Relaxed surfaces of Fe5Zn5GaGeS16 (P1)

Miller indices refer to the conventional cell with roughly a = 7.4 Å, b = 12.9 Å, c = 6.1 Å, alpha = 90.0°, beta = 89.8°, gamma = 90.0°. A slab's termination, or an adsorbate's site, needn't be the most stable one. Unless it was free, the lattice is the bulk crystal's, which may come from another functional.

A (010) slab (5 Fe, 1 Ga, 1 Ge, 16 S and 5 Zn atoms, net moment 5 μB), relaxed in r2SCAN with the first 14 atoms held:
28
Lattice="6.1276 0 0 0.0171 7.4017 0 0 0 25.0062" pbc="T T F"
Zn 3.157 5.461 10.302
Ge 3.103 1.797 10.402
S 5.459 5.565 10.395
S 5.331 1.679 10.483
Zn 0.049 3.64 11.374
S 2.284 7.396 11.442
S 2.39 3.578 11.534
Zn 3.077 0.05 13.589
S 5.416 0.034 13.737
S 5.442 3.722 13.661
Fe 0.035 1.895 14.736
Fe 0.04 5.553 14.705
S 2.276 5.572 14.738
S 2.271 1.914 14.77
S 5.405 3.665 7.118
S 5.489 7.317 7.062
Zn 3.331 7.264 7.678
S 2.355 5.311 8.118
Ga 0.068 5.482 8.24
S 2.377 1.849 8.294
Zn 6.106 1.8 8.271
S 5.384 1.907 16.834
Fe 0.34 3.878 16.817
S 5.297 5.76 16.834
Fe 3.078 1.907 16.865
Fe 3.063 5.682 16.859
S 2.466 0.103 17.884
S 2.318 3.825 17.93

A (010) slab (5 Fe, 1 Ga, 1 Ge, 16 S and 5 Zn atoms, net moment 4.8 μB), relaxed in r2SCAN with the first 14 atoms held:
28
Lattice="6.1276 0 0 0.0171 7.4017 0 0 0 24.9762" pbc="T T F"
Fe 3.032 1.892 10.342
S 5.342 1.886 10.306
Fe 3.05 5.62 10.319
S 5.278 5.556 10.32
S 2.371 0.063 11.395
Fe 6.103 3.718 11.417
S 2.267 3.796 11.367
S 5.507 7.367 13.442
S 5.415 3.705 13.525
Zn 3.218 7.352 13.675
S 2.375 5.419 14.531
Ga 0.125 5.596 14.64
Zn 0.051 1.775 14.672
S 2.403 1.908 14.676
S 5.424 0.042 7.114
S 5.485 3.733 7.177
Zn 3.257 0.04 7.749
Fe 0.013 1.932 8.198
S 2.285 2.01 8.205
Fe 0.017 5.536 8.173
S 2.286 5.478 8.187
Zn 3.123 5.591 16.724
Ge 3.085 1.741 16.817
S 5.473 5.604 16.765
S 5.355 1.649 16.87
Zn 0.205 3.624 17.296
S 2.352 0.022 17.914
S 2.399 3.605 17.89

A (1-10) slab (10 Fe, 2 Ga, 2 Ge, 32 S and 10 Zn atoms, net moment 9.6 μB), relaxed in r2SCAN with the first 28 atoms held:
56
Lattice="6.1276 0 0 -0.0444 14.8888 0 0 0 24.8919" pbc="T T F"
S 5.287 7.469 10.122
Zn 3.129 11.11 10.175
S 5.233 0.024 10.299
S 5.398 3.695 10.3
Ge 3.059 7.479 10.265
S 5.418 11.304 10.305
Fe 2.961 14.882 10.355
S 2.346 5.608 11.24
Zn -0.02 9.334 11.256
S 2.232 1.836 11.364
Fe -0.004 1.874 11.364
Zn 0.005 5.716 11.374
S 2.331 9.264 11.369
S 2.299 13.028 11.413
S 5.389 1.77 13.479
S 5.415 5.6 13.53
Zn 3.112 5.733 13.487
S 5.344 9.361 13.501
Fe 2.961 13.024 13.524
S 5.27 13.058 13.536
Zn 3.049 1.89 13.566
S 2.303 7.633 14.481
S 2.24 3.778 14.592
Ga 0.053 7.449 14.581
Fe 6.031 11.18 14.567
S 2.199 14.824 14.589
Fe -0.036 14.863 14.59
S 2.196 11.184 14.659
S 5.485 9.499 6.836
S 5.617 5.45 6.969
S 5.501 13.208 7.143
S 5.361 1.896 7.198
Zn 3.4 9.454 7.513
Zn 3.541 5.651 7.63
S 2.349 3.699 7.999
S 2.32 11.36 8.046
Fe 0.11 3.733 8.127
Ga 0.029 11.199 8.115
Fe 0.136 0.038 8.193
S 2.285 7.473 8.159
S 2.428 0.14 8.26
Fe 3.663 2.075 8.725
Fe 0.923 12.977 16.482
Zn 3.151 7.57 16.622
Ge 3.069 3.72 16.702
S 5.481 7.59 16.729
S 5.446 11.199 16.711
S 5.492 14.666 16.726
Fe 3.197 11.137 16.8
S 5.31 3.668 16.883
Zn 0.372 1.769 17.16
Zn 0.249 5.616 17.165
S 2.498 1.902 17.743
S 2.425 5.566 17.782
S 2.487 9.404 17.813
S 2.473 12.871 17.92

A (100) slab (10 Fe, 2 Ga, 2 Ge, 32 S and 10 Zn atoms, net moment 10 μB), relaxed in r2SCAN with the first 22 atoms held:
56
Lattice="6.1276 0 0 -0.0273 12.8914 0 0 0 28.9882" pbc="T T F"
Zn 3.146 5.425 12.541
S 2.337 7.568 12.459
Fe 0.03 1.021 12.617
S 2.266 0.989 12.636
S 5.449 5.331 12.645
Ga 0.088 7.458 12.637
S 5.24 11.778 12.612
Fe 3.013 11.779 12.676
Zn 3.181 8.416 14.396
S 5.469 8.65 14.411
S 5.423 1.983 14.504
Zn 3.084 2.13 14.52
S 2.274 4.278 14.472
S 2.351 10.697 14.517
S 5.338 5.231 16.16
Zn 0.031 7.413 16.217
Ge 3.11 5.311 16.279
S 2.382 7.409 16.35
S 5.322 11.778 16.343
S 2.278 0.942 16.379
Fe 0.042 0.976 16.361
Fe 3.012 11.742 16.35
S 5.595 1.874 7.05
S 2.32 4.309 7.07
Zn 3.539 2.529 7.516
S 5.292 5.326 8.717
S 2.394 7.535 8.704
S 2.37 0.895 8.766
Ge 3.009 5.446 8.807
Fe 0.146 0.947 8.86
S 5.343 11.786 8.984
Zn 0.263 7.255 9.252
Fe 3.685 12.864 10.239
S 5.353 1.967 10.734
S 2.348 4.264 10.651
Zn 0.012 4.396 10.663
S 5.413 8.65 10.769
Fe 0.118 10.747 10.775
S 2.375 10.912 10.785
S 2.453 4.192 18.081
Zn 0.09 4.323 18.141
S 5.635 1.987 18.242
S 5.451 8.484 18.226
Fe 5.934 10.649 18.258
S 2.097 11.099 18.384
Fe 0.965 0.415 18.99
Zn 3.418 5.669 19.572
S 5.359 11.867 20.035
S 5.547 5.263 20.125
S 2.384 7.523 20.139
Ga 0.124 7.464 20.209
Fe 3.143 11.999 20.265
S 2.387 1.138 20.405
Zn 3.529 8.985 21.473
S 2.421 10.858 21.93
S 5.599 8.497 22.046

A (01-1) slab (10 Fe, 2 Ga, 2 Ge, 32 S and 10 Zn atoms, net moment 8 μB), relaxed in r2SCAN with the first 21 atoms held:
56
Lattice="7.4017 0 0 0.0618 14.2852 0 0 0 24.7923" pbc="T T F"
S 1.691 9.154 10.44
S 5.578 9.126 10.585
Zn 3.654 10.321 10.815
Fe 1.852 2.275 11.146
Fe 5.58 2.257 11.164
S 5.53 0.028 11.371
S 1.871 0.059 11.36
S 3.67 6.171 11.921
S 7.332 6.132 12.032
Zn 1.742 7.537 12.121
Ga 5.563 7.537 12.193
Zn 0.071 13.628 12.6
S 7.415 11.341 12.795
S 3.598 11.474 12.858
S 1.85 3.237 13.246
S 5.521 3.218 13.174
Fe 3.685 4.565 13.45
Ge 1.819 10.761 13.994
Zn 5.482 10.69 14.077
S 1.88 8.554 14.24
S 5.39 8.408 14.27
S 3.55 8.827 7.291
S 5.381 0.435 7.38
S 7.362 8.891 7.46
S 2.054 0.727 7.743
Zn 5.363 7.902 8.318
Ge 1.849 7.982 8.32
Fe 3.883 1.383 8.508
S 5.541 5.652 8.487
S 1.828 5.836 8.602
S 7.425 12.416 8.949
S 3.732 12.002 9.168
Fe 1.989 13.409 9.292
Fe 5.435 13.472 9.264
Zn 7.296 10.204 9.384
Zn 7.344 5.421 9.837
S 0.016 2.962 10.136
S 3.747 3.003 10.068
S 3.72 0.349 14.58
S 0.027 0.357 14.675
Fe 1.871 1.612 14.864
Fe 5.572 1.583 14.854
Zn 7.328 7.851 15.345
Fe 1.898 4.295 15.394
Fe 5.698 4.29 15.364
S 3.834 5.461 15.508
S 0.087 5.549 15.675
Zn 3.773 12.729 15.752
S 1.761 11.716 16.022
S 5.709 11.716 16.195
S 5.665 2.627 16.717
S 1.912 2.627 16.751
Zn 1.928 9.757 17.247
Ga 5.421 9.793 17.302
S 7.34 8.671 17.563
S 3.702 8.953 18.278
